Relaxed structures from a DFT study of these cases:
- a Ga dangling bond (backed by two As and one O) with added F near the interface of Al2O3 on cation-terminated In0.5Ga0.5As(001)
- a Ga dangling bond (backed by two As and one O) near the interface of Al2O3 on cation-terminated In0.5Ga0.5As(001)

They can include metastable forms and reference structures, such as a clean host or a free molecule. Learned potentials proposed many of the starting structures, and made any amorphous part.

A periodic cell (Al58As48FGa28HIn28O98), relaxed in HSE06:
262
Lattice="11.849 0 0 0 11.7451 0 0.4268 0.5867 31.418" pbc="T T T"
In 6.514 5.633 0.027
In 0.498 0.103 0.07
Ga 9.09 3.129 0.079
O 7.873 10.582 0.122
Ga 2.667 3.303 0.237
In 11.421 6.607 0.272
In 6.147 0.049 0.46
Ga 2.928 9.164 0.845
Ga 8.971 9.268 0.839
As 4.4 4.728 1.526
As 7.656 1.804 1.659
As 10.267 4.702 1.655
As 1.692 1.667 1.834
As 1.55 7.47 1.823
As 7.538 7.459 1.755
As 10.561 10.768 1.876
As 4.444 10.619 2.012
In 0.059 3.219 3.123
In 5.943 3.262 3.084
Ga 9.038 0.362 3.221
Ga 3.114 6.082 3.185
Ga 8.902 6.069 3.245
In 6.016 8.958 3.295
In 0.095 9.114 3.317
Ga 3.026 0.343 3.397
As 1.698 4.635 4.635
As 7.65 10.54 4.629
As 4.482 1.796 4.723
As 10.329 1.834 4.716
As 7.534 4.627 4.697
As 4.352 7.586 4.735
As 10.318 7.57 4.678
As 1.696 10.545 4.795
In 6.054 0.244 6.137
In 0.112 6.126 6.121
Ga 8.976 9.073 6.135
In 11.905 0.31 6.166
Ga 3.054 3.218 6.16
Ga 8.939 3.225 6.187
In 5.992 6.133 6.173
Ga 3.042 9.077 6.23
As 7.603 1.728 7.649
As 1.681 1.756 7.632
As 4.403 4.673 7.647
As 10.343 4.686 7.621
As 1.662 7.598 7.65
As 7.594 7.628 7.62
As 10.327 10.547 7.617
As 4.44 10.556 7.64
Ga 3.05 0.278 9.088
Ga 8.976 0.26 9.104
In 6.006 3.208 9.108
In 11.923 3.211 9.106
Ga 3.041 6.138 9.101
Ga 8.98 6.162 9.074
In 6.006 9.078 9.119
In 11.907 9.08 9.098
As 1.657 10.56 10.547
As 4.409 1.743 10.57
As 10.347 1.723 10.58
As 1.654 4.706 10.569
As 7.614 4.704 10.553
As 4.419 7.58 10.576
As 10.339 7.596 10.581
As 7.609 10.541 10.578
In 6.043 0.305 12.032
Ga 3.025 3.23 11.996
Ga 8.987 3.237 12.009
Ga 3.002 9.049 11.973
Ga 8.957 9.048 12.033
In 11.936 0.261 12.075
In 6.043 6.151 12.076
In 11.937 6.156 12.091
As 4.394 10.515 13.366
As 1.652 1.822 13.49
As 7.623 1.818 13.49
As 4.405 4.665 13.482
As 10.36 4.651 13.547
As 10.314 10.496 13.5
As 7.642 7.599 13.582
As 1.661 7.657 13.558
Ga 3.07 0.277 14.765
Ga 8.986 0.299 14.892
Ga 3.048 6.127 14.943
In 5.982 9.151 14.904
In 5.948 3.194 14.989
In 11.943 3.241 15.101
Ga 9.022 6.082 15.061
In 11.806 9.012 15.069
As 1.602 10.709 16.229
As 4.505 1.483 16.343
As 7.457 10.775 16.317
As 4.502 7.57 16.382
As 10.394 1.591 16.483
As 7.604 4.573 16.5
As 1.758 4.726 16.505
As 10.383 7.452 16.676
Ga 2.889 9.041 17.421
Ga 8.761 9.12 17.505
Ga 3.079 2.931 17.64
In 6.409 6.463 17.818
Ga 8.803 2.813 17.885
In 0.436 0.508 18.033
O 1.522 7.987 18.165
In 6.093 0.404 18.291
In 0.444 6.186 18.321
O 7.381 8.176 18.394
O 1.636 2.136 18.59
O 7.867 1.54 18.923
F 9.725 3.925 18.95
O 4.353 3.34 18.952
O 2.836 10.008 19.095
O 8.772 10.168 19.124
O 3.427 6.037 19.52
O 4.359 0.705 19.599
Al 1.374 8.97 19.601
O 5.754 10.268 19.676
O 0.796 4.647 19.775
Al 4.612 4.839 19.803
O 6.105 5.828 19.796
Al 7.243 9.308 19.766
O 11.532 9.345 19.85
O 11.675 11.771 19.943
Al 1.191 2.974 20.077
Al 10.22 10.646 20.134
Al 4.062 10.791 20.145
O 11.818 6.967 20.471
Al 4.409 2.251 20.585
Al 8.053 1.491 20.752
O 11.517 2.504 20.822
O 6.309 2.208 20.899
Al 3.143 6.817 21.003
O 2.302 8.318 20.956
O 9.609 0.497 21.109
O 2.64 2.934 21.098
O 7.227 8.215 21.195
Al 0.503 5.526 21.253
Al 11.038 8.346 21.342
O 4.793 4.024 21.385
Al 6.24 6.713 21.363
O 9.621 9.541 21.41
O 8.601 3.096 21.513
Al 11.461 0.854 21.629
O 3.222 10.625 21.796
Al 10.336 3.296 21.914
Al 6.757 3.688 21.912
O 7.388 11.937 21.917
O 2.167 5.671 22
O 4.596 6.935 21.99
O 4.348 1.191 22.171
O 11.004 4.915 22.232
O 1.286 0.926 22.387
Al 3.108 4.088 22.44
O 6.973 5.439 22.358
O 9.93 7.394 22.47
Al 8.529 8.554 22.494
O 0.375 9.047 22.524
Al 2.192 9.253 22.469
Al 6.028 1.092 22.609
Al 9.021 11.493 22.799
Al 2.909 12.113 22.817
O 10.904 11.437 23.01
O 11.042 2.326 23.239
O 6.563 2.693 23.356
Al 10.319 6.031 23.486
O 1.642 3.752 23.607
O 2.92 8.104 23.629
O 4.193 4.762 23.698
O 8.584 9.964 23.661
Al 1.07 2.068 23.78
Al 3.841 6.565 23.8
O 7.634 7.69 23.831
Al 11.843 10.225 23.808
O 8.884 1.156 23.951
Al 7.324 5.987 24.04
O 1.825 10.329 24.061
O 8.991 5.184 24.245
O 6.217 0.46 24.377
O 2.834 1.29 24.356
O 11.787 6.363 24.44
Al 7.38 1.773 24.591
Al 1.218 5.112 24.725
O 5.304 6.813 24.745
Al 10.344 1.693 24.901
Al 8.206 8.946 25.092
Al 2.433 8.978 25.089
O 12.122 1.466 25.227
Al 5.071 4.679 25.245
O 6.833 4.795 25.244
O 2.662 5.944 25.25
O 11.058 9.562 25.233
O 6.386 9.553 25.4
O 9.505 7.574 25.552
Al 8.568 4.148 25.717
Al 11.432 7.775 25.701
O 10.27 3.368 25.789
Al 3.728 1.481 25.88
Al 5.426 8.166 25.897
Al 6.118 11.237 25.862
O 7.872 2.523 26.048
O 4.649 3.05 25.967
O 1.276 8.317 26.207
O 3.756 8.767 26.21
O 9.785 0.511 26.284
O 1.062 4.316 26.309
O 4.618 11.833 26.542
O 8.626 9.71 26.683
Al 10.319 10.515 26.689
Al 0.772 1.06 26.831
O 4.555 5.375 26.908
Al 2.646 5.116 27.015
O 2.425 1.498 27.117
Al 11.452 3.673 27.092
O 11.165 6.577 27.052
Al 9.402 6.663 27.053
O 6.596 7.482 27.087
O 12.128 11.188 27.056
O 6.985 12.063 27.216
O 8.741 5.059 27.255
Al 8.493 1.3 27.374
Al 2.631 8.104 27.588
Al 4.874 3.681 27.733
O 11.585 2.076 27.872
O 1.948 6.463 27.979
Al 7.661 8.851 28.024
Al 5.619 6.345 28.128
O 3.124 3.822 28.205
O 10.855 9.464 28.204
Al 12.138 6.214 28.444
O 4.193 7.575 28.4
O 6.094 9.713 28.447
Al 5.445 12.137 28.353
O 4.935 2.115 28.472
O 8.774 2.69 28.525
O 6.277 4.633 28.476
O 8.889 7.478 28.462
Al 0.4 10.418 28.603
Al 8.016 4.239 28.719
O 11.777 4.503 28.685
O 1.994 9.538 28.676
Al 3.105 1.967 28.752
O 9.265 12.083 28.84
O 3.743 11.915 29.137
Al 10.627 1.385 29.234
Al 10.018 8.487 29.449
Al 5.221 8.572 29.423
O 8.475 9.525 29.497
O 11.47 7.197 29.677
O 11.797 11.763 29.721
O 6.192 7.114 29.757
Al 3.058 10.485 29.75
Al 8.089 11.175 29.776
O 6.535 12.045 29.836
O 1.74 2.132 29.914
Al 0.654 3.534 30.016
O 8.319 4.756 30.442
O 10.902 2.677 30.555
O 4.202 9.386 30.575
H 4.145 3.247 30.688
O 1.498 4.639 31.073
O 10.45 8.792 31.18
O 2.171 10.785 31.236

A periodic cell (Al58As48FGa28H2In28O98, charge +1), relaxed in r2SCAN:
263
Lattice="11.849 0 0 0 11.7451 0 0.4268 0.5867 31.418" pbc="T T T"
In 0.468 0.13 0.037
In 6.541 5.634 0.003
Ga 9.107 3.143 0.095
O 7.883 10.607 0.117
Ga 2.655 3.343 0.207
In 11.452 6.607 0.259
In 6.144 0.077 0.437
Ga 8.988 9.29 0.825
Ga 2.923 9.193 0.853
As 4.377 4.772 1.489
As 7.651 1.828 1.651
As 10.261 4.732 1.655
As 7.539 7.489 1.719
As 1.686 1.705 1.796
As 1.556 7.493 1.825
As 10.551 10.808 1.86
As 4.435 10.661 1.998
In 5.907 3.289 3.036
In 0.055 3.24 3.099
Ga 9.03 0.385 3.206
Ga 3.118 6.112 3.17
Ga 8.88 6.101 3.216
In 6.015 8.985 3.255
In 0.087 9.152 3.287
Ga 3.02 0.404 3.355
As 1.7 4.659 4.616
As 7.491 4.659 4.648
As 10.29 7.613 4.639
As 7.641 10.567 4.61
As 4.468 1.834 4.712
As 10.316 1.864 4.699
As 4.35 7.624 4.714
As 1.689 10.62 4.741
In 6.048 0.277 6.114
Ga 8.877 3.246 6.111
Ga 3.042 3.252 6.143
In 0.094 6.165 6.051
Ga 8.963 9.104 6.107
Ga 3.055 9.177 6.14
In 11.91 0.355 6.153
In 5.974 6.155 6.157
As 10.256 4.74 7.508
As 1.626 7.738 7.514
As 7.587 1.767 7.634
As 7.583 7.656 7.597
As 4.433 10.592 7.625
As 10.308 10.59 7.587
As 1.7 1.79 7.653
As 4.371 4.703 7.655
In 11.764 3.197 8.95
Ga 3.036 6.341 8.919
Ga 8.958 6.185 9.037
Ga 3.051 0.278 9.104
Ga 8.965 0.289 9.077
In 6 3.243 9.117
In 5.994 9.097 9.101
In 11.893 9.137 9.064
As 1.271 5.126 10.163
As 7.642 4.712 10.542
As 10.348 7.603 10.54
As 1.671 10.553 10.545
As 4.542 1.629 10.585
As 10.343 1.729 10.579
As 4.407 7.582 10.559
As 7.662 10.506 10.552
F 2.535 3.902 10.866
Ga 8.991 3.236 12.01
Ga 8.985 9.036 12.033
Ga 3.021 9.052 11.971
In 11.95 0.25 12.059
In 6.061 6.146 12.051
In 6.155 11.963 12.076
In 11.868 6.237 12.203
Ga 3.386 2.886 12.319
As 4.417 10.489 13.378
As 7.666 1.814 13.513
As 10.34 10.481 13.498
As 1.651 1.763 13.556
As 10.36 4.618 13.575
As 4.496 4.663 13.557
As 7.665 7.583 13.572
As 1.711 7.658 13.582
Ga 3.096 11.968 14.805
Ga 9.024 0.286 14.903
In 6.013 9.129 14.919
Ga 3.066 6.107 14.979
In 6.041 3.187 15.086
Ga 9.03 6.073 15.085
In 11.826 9 15.094
In 11.95 3.229 15.164
As 1.632 10.68 16.25
As 7.476 10.777 16.309
As 4.521 1.463 16.35
As 4.529 7.548 16.398
As 10.4 1.56 16.514
As 1.785 4.717 16.526
As 7.703 4.551 16.576
As 10.392 7.445 16.693
Ga 2.932 9.033 17.436
Ga 8.775 9.131 17.506
Ga 3.094 2.905 17.645
In 6.451 6.447 17.823
Ga 8.926 2.806 18.034
In 0.457 0.475 18.053
O 1.54 8.004 18.162
In 6.105 0.4 18.312
In 0.499 6.202 18.343
O 7.397 8.181 18.394
O 1.637 2.13 18.588
O 7.879 1.497 18.933
O 4.366 3.34 18.941
H 9.711 3.688 19.036
O 2.845 10.02 19.097
O 8.773 10.186 19.12
O 3.393 6.029 19.509
O 4.345 0.711 19.598
Al 1.375 8.997 19.597
O 5.759 10.274 19.671
O 0.755 4.63 19.773
Al 4.602 4.845 19.792
O 6.094 5.837 19.8
Al 7.252 9.314 19.77
O 11.521 9.342 19.829
O 11.693 11.768 19.974
Al 1.178 2.96 20.079
Al 10.218 10.656 20.137
Al 4.067 10.798 20.155
O 11.811 6.96 20.47
Al 4.404 2.251 20.584
Al 8.044 1.48 20.759
O 11.49 2.51 20.815
O 6.304 2.206 20.895
Al 3.128 6.819 20.998
O 2.286 8.32 20.951
O 9.606 0.498 21.119
O 2.632 2.935 21.087
O 7.224 8.221 21.196
Al 0.49 5.518 21.262
Al 11.031 8.347 21.337
O 4.785 4.028 21.375
Al 6.231 6.724 21.37
O 9.616 9.546 21.408
O 8.595 3.105 21.499
Al 11.452 0.863 21.655
O 3.225 10.617 21.8
Al 10.324 3.293 21.942
Al 6.737 3.694 21.911
O 7.373 11.925 21.918
O 2.157 5.666 21.994
O 4.581 6.936 21.986
O 4.335 1.194 22.17
O 10.989 4.914 22.239
O 1.284 0.927 22.388
Al 3.101 4.082 22.44
O 6.958 5.443 22.361
O 9.925 7.396 22.467
Al 8.525 8.559 22.498
O 0.366 9.058 22.52
Al 2.185 9.25 22.471
Al 6.015 1.086 22.615
Al 9.006 11.496 22.814
Al 2.904 12.102 22.824
O 10.888 11.444 23.037
O 11.042 2.306 23.235
O 6.546 2.697 23.358
Al 10.306 6.037 23.494
O 1.634 3.75 23.603
O 2.911 8.101 23.635
O 4.19 4.751 23.697
O 8.579 9.967 23.671
Al 1.083 2.06 23.796
Al 3.835 6.56 23.807
O 7.63 7.69 23.827
Al 11.835 10.226 23.819
O 8.857 1.176 23.948
Al 7.297 5.992 24.049
O 1.823 10.338 24.064
O 8.976 5.178 24.237
O 6.194 0.46 24.376
O 2.83 1.291 24.358
O 11.786 6.365 24.435
Al 7.351 1.781 24.61
Al 1.212 5.11 24.726
O 5.314 6.807 24.731
Al 10.342 1.671 24.891
Al 8.198 8.939 25.097
Al 2.432 8.985 25.098
O 12.12 1.45 25.231
Al 5.069 4.646 25.242
O 6.828 4.781 25.25
O 11.046 9.552 25.235
O 2.661 5.942 25.25
O 6.377 9.542 25.387
O 9.496 7.56 25.547
Al 8.564 4.138 25.705
Al 11.431 7.771 25.702
O 10.262 3.352 25.767
Al 3.719 1.462 25.885
Al 5.422 8.156 25.891
Al 6.097 11.22 25.851
O 4.657 3.022 25.965
O 7.852 2.519 26.078
O 1.272 8.315 26.212
O 3.756 8.756 26.218
O 9.772 0.492 26.263
O 1.061 4.303 26.305
O 4.592 11.799 26.541
O 8.612 9.695 26.696
Al 10.307 10.502 26.697
Al 0.761 1.047 26.842
O 4.561 5.357 26.904
Al 2.646 5.106 27.017
O 11.165 6.567 27.045
O 2.416 1.491 27.122
Al 11.44 3.665 27.077
Al 9.401 6.645 27.051
O 6.594 7.469 27.08
O 12.118 11.172 27.059
O 6.965 12.047 27.199
O 8.758 5.03 27.253
Al 8.481 1.262 27.357
Al 2.621 8.096 27.598
Al 4.886 3.662 27.735
O 11.569 2.072 27.866
O 1.942 6.451 27.981
Al 7.649 8.827 28.033
Al 5.622 6.329 28.125
O 3.13 3.811 28.207
O 10.837 9.449 28.21
Al 5.428 12.103 28.346
Al 12.13 6.204 28.442
O 4.185 7.559 28.41
O 6.077 9.709 28.442
O 4.936 2.091 28.469
O 8.851 2.65 28.545
O 6.3 4.607 28.473
O 8.883 7.454 28.463
Al 12.222 10.42 28.621
Al 8.045 4.207 28.715
O 11.755 4.496 28.674
O 1.971 9.524 28.69
Al 3.101 1.958 28.753
O 9.246 12.032 28.803
O 3.724 11.905 29.144
Al 10.541 1.432 29.212
Al 5.207 8.567 29.43
Al 10.009 8.469 29.456
O 8.45 9.488 29.527
O 6.203 7.115 29.74
O 11.448 7.18 29.674
O 11.75 11.785 29.711
Al 3.034 10.476 29.758
Al 8.08 11.148 29.773
O 6.529 12.027 29.821
O 1.739 2.148 29.916
Al 0.641 3.544 30.006
O 8.341 4.747 30.431
O 10.9 2.685 30.57
O 4.191 9.386 30.585
H 4.142 3.294 30.673
O 1.48 4.68 31.045
O 10.479 8.815 31.177
O 2.144 10.791 31.243

A periodic cell (Al58As48FGa28H2In28O98, charge +1), relaxed in r2SCAN:
263
Lattice="11.849 0 0 0 11.7451 0 0.4268 0.5867 31.418" pbc="T T T"
In 0.482 0.126 0.039
In 6.562 5.636 0.003
Ga 9.126 3.144 0.093
O 7.91 10.61 0.116
Ga 2.676 3.34 0.201
In 11.477 6.611 0.253
In 6.171 0.083 0.437
Ga 9.016 9.294 0.825
Ga 2.944 9.194 0.853
As 4.419 4.758 1.501
As 10.298 4.727 1.647
As 7.683 1.825 1.658
As 7.582 7.481 1.722
As 1.712 1.702 1.789
As 1.586 7.486 1.823
As 10.581 10.798 1.877
As 4.465 10.659 1.993
In 0.084 3.233 3.1
In 5.961 3.292 3.06
Ga 9.059 0.382 3.217
Ga 3.161 6.114 3.165
Ga 8.935 6.095 3.218
In 6.057 8.988 3.244
Ga 3.053 0.408 3.345
In 0.116 9.129 3.298
As 1.733 4.661 4.603
As 7.679 10.556 4.618
As 4.499 1.83 4.711
As 10.354 1.857 4.71
As 7.585 4.64 4.669
As 4.397 7.628 4.705
As 10.34 7.584 4.672
As 1.721 10.621 4.724
In 6.086 0.278 6.109
Ga 3.059 3.252 6.124
In 0.157 6.139 6.093
In 6.056 6.163 6.118
Ga 9.003 9.088 6.118
Ga 3.103 9.2 6.115
In 11.927 0.324 6.154
Ga 8.977 3.25 6.176
As 1.701 7.755 7.495
As 7.633 1.747 7.636
As 1.715 1.779 7.626
As 4.463 4.683 7.596
As 10.388 4.707 7.624
As 7.635 7.637 7.613
As 4.473 10.594 7.622
As 10.344 10.551 7.613
Ga 3.313 6.468 8.76
Ga 8.941 0.219 9.089
Ga 3.071 0.291 9.075
In 11.787 3.034 9.072
In 6.051 3.229 9.109
Ga 9.013 6.169 9.072
In 6.037 9.097 9.094
In 11.942 9.093 9.09
F 1.836 5.563 9.694
As 1.674 10.583 10.536
As 10.257 1.631 10.622
As 4.457 1.735 10.555
As 7.655 4.712 10.553
As 4.455 7.607 10.577
As 10.387 7.578 10.579
As 7.622 10.509 10.587
As 1.29 4.266 10.995
In 6.064 0.279 12.04
Ga 8.955 3.213 12.035
Ga 8.982 9.025 12.034
Ga 2.991 9.06 11.952
In 11.925 0.225 12.093
Ga 3.165 3.135 12.104
In 6.073 6.139 12.073
In 11.799 6.161 12.283
As 4.378 10.506 13.355
As 1.619 1.818 13.511
As 7.611 1.802 13.517
As 4.445 4.676 13.518
As 10.309 10.468 13.521
As 7.647 7.596 13.589
As 1.674 7.655 13.555
As 10.255 4.601 13.657
Ga 3.063 12.006 14.767
Ga 8.989 0.29 14.908
In 5.981 9.157 14.901
Ga 3.045 6.128 14.953
In 5.971 3.191 15.053
Ga 8.951 6.07 15.14
In 11.801 8.986 15.1
In 11.914 3.221 15.172
As 1.596 10.707 16.22
As 4.485 1.462 16.341
As 7.453 10.774 16.316
As 4.494 7.579 16.379
As 10.361 1.565 16.525
As 1.77 4.723 16.507
As 7.606 4.545 16.591
As 10.367 7.435 16.708
Ga 2.901 9.066 17.417
Ga 8.756 9.127 17.513
Ga 3.074 2.913 17.64
In 6.39 6.47 17.823
In 0.432 0.483 18.049
Ga 8.88 2.822 18.03
O 1.522 8.019 18.148
In 6.087 0.399 18.306
In 0.501 6.202 18.336
O 7.373 8.182 18.398
O 1.619 2.135 18.583
O 7.858 1.496 18.934
O 4.348 3.341 18.939
H 9.665 3.714 19.026
O 2.82 10.037 19.087
O 8.755 10.185 19.125
O 3.381 6.032 19.506
O 4.335 0.714 19.594
Al 1.361 8.999 19.592
O 5.738 10.271 19.673
O 0.746 4.632 19.771
Al 4.589 4.845 19.791
O 6.077 5.843 19.803
Al 7.233 9.316 19.774
O 11.507 9.343 19.826
O 11.683 11.768 19.973
Al 1.167 2.962 20.077
Al 10.206 10.657 20.136
Al 4.049 10.8 20.149
O 11.813 6.966 20.469
Al 4.394 2.253 20.583
Al 8.033 1.48 20.759
O 11.48 2.511 20.812
O 6.294 2.209 20.898
O 2.285 8.327 20.942
Al 3.12 6.821 20.996
O 9.596 0.5 21.119
O 2.621 2.936 21.086
O 7.214 8.224 21.201
Al 0.484 5.521 21.259
Al 11.025 8.35 21.336
O 4.774 4.029 21.374
Al 6.222 6.725 21.372
O 9.61 9.55 21.412
O 8.586 3.105 21.5
Al 11.444 0.864 21.652
O 3.216 10.62 21.796
Al 10.316 3.295 21.941
Al 6.731 3.695 21.912
O 7.364 11.926 21.919
O 2.15 5.668 21.992
O 4.572 6.936 21.987
O 4.327 1.195 22.169
O 10.983 4.916 22.236
O 1.277 0.929 22.387
Al 3.095 4.083 22.438
O 6.95 5.445 22.362
O 9.921 7.398 22.466
Al 8.52 8.56 22.499
O 0.362 9.061 22.515
Al 2.181 9.251 22.468
Al 6.006 1.089 22.615
Al 9 11.497 22.813
Al 2.896 12.101 22.823
O 10.883 11.447 23.037
O 11.037 2.31 23.234
O 6.539 2.7 23.36
Al 10.304 6.039 23.493
O 1.631 3.751 23.603
O 2.906 8.102 23.632
O 4.187 4.751 23.697
O 8.575 9.969 23.673
Al 1.078 2.062 23.793
Al 3.834 6.561 23.806
O 7.631 7.69 23.831
Al 11.832 10.229 23.816
O 8.852 1.178 23.947
Al 7.293 5.993 24.05
O 1.821 10.339 24.062
O 8.975 5.179 24.237
O 6.19 0.462 24.377
O 2.827 1.29 24.357
O 11.785 6.366 24.433
Al 7.347 1.783 24.609
Al 1.212 5.112 24.726
O 5.316 6.807 24.728
Al 10.34 1.671 24.889
Al 8.201 8.938 25.099
Al 2.431 8.986 25.096
O 12.119 1.451 25.229
Al 5.069 4.64 25.239
O 11.048 9.552 25.234
O 6.828 4.78 25.25
O 2.662 5.943 25.251
O 6.38 9.541 25.39
O 9.5 7.56 25.548
Al 8.565 4.137 25.704
Al 11.433 7.771 25.701
O 10.264 3.351 25.768
Al 6.099 11.219 25.85
Al 3.722 1.457 25.881
Al 5.425 8.155 25.891
O 4.66 3.017 25.963
O 7.853 2.519 26.078
O 1.274 8.316 26.212
O 3.758 8.755 26.214
O 9.775 0.491 26.26
O 1.064 4.302 26.304
O 4.596 11.796 26.542
O 8.617 9.693 26.698
Al 10.311 10.502 26.696
Al 0.765 1.046 26.838
O 4.565 5.353 26.902
Al 2.651 5.103 27.016
O 11.169 6.563 27.043
O 2.421 1.486 27.121
Al 11.444 3.662 27.077
Al 9.405 6.643 27.05
O 6.6 7.466 27.079
O 12.121 11.171 27.058
O 6.97 12.045 27.199
O 8.76 5.028 27.253
Al 8.487 1.261 27.356
Al 2.626 8.094 27.595
Al 4.891 3.658 27.733
O 11.577 2.069 27.865
O 1.948 6.448 27.98
Al 7.656 8.825 28.035
Al 5.629 6.325 28.123
O 3.134 3.806 28.204
O 10.844 9.446 28.208
Al 5.438 12.099 28.348
Al 12.136 6.2 28.438
O 4.192 7.557 28.406
O 6.086 9.707 28.443
O 4.944 2.088 28.47
O 8.855 2.647 28.545
O 6.305 4.604 28.473
O 8.89 7.452 28.465
Al 12.229 10.417 28.619
Al 3.109 1.952 28.749
Al 8.051 4.204 28.715
O 11.765 4.492 28.675
O 1.977 9.522 28.69
O 9.258 12.028 28.799
O 3.734 11.9 29.144
Al 10.553 1.428 29.212
Al 5.215 8.562 29.428
Al 10.019 8.466 29.455
O 8.458 9.483 29.53
O 6.21 7.11 29.741
O 11.455 7.174 29.672
O 11.761 11.781 29.713
Al 3.042 10.472 29.757
Al 8.095 11.145 29.774
O 6.544 12.024 29.823
O 1.753 2.144 29.918
Al 0.657 3.542 30.003
O 8.356 4.744 30.431
O 10.915 2.682 30.569
O 4.2 9.382 30.584
H 4.167 3.308 30.662
O 1.5 4.677 31.041
O 10.506 8.823 31.17
O 2.159 10.789 31.247
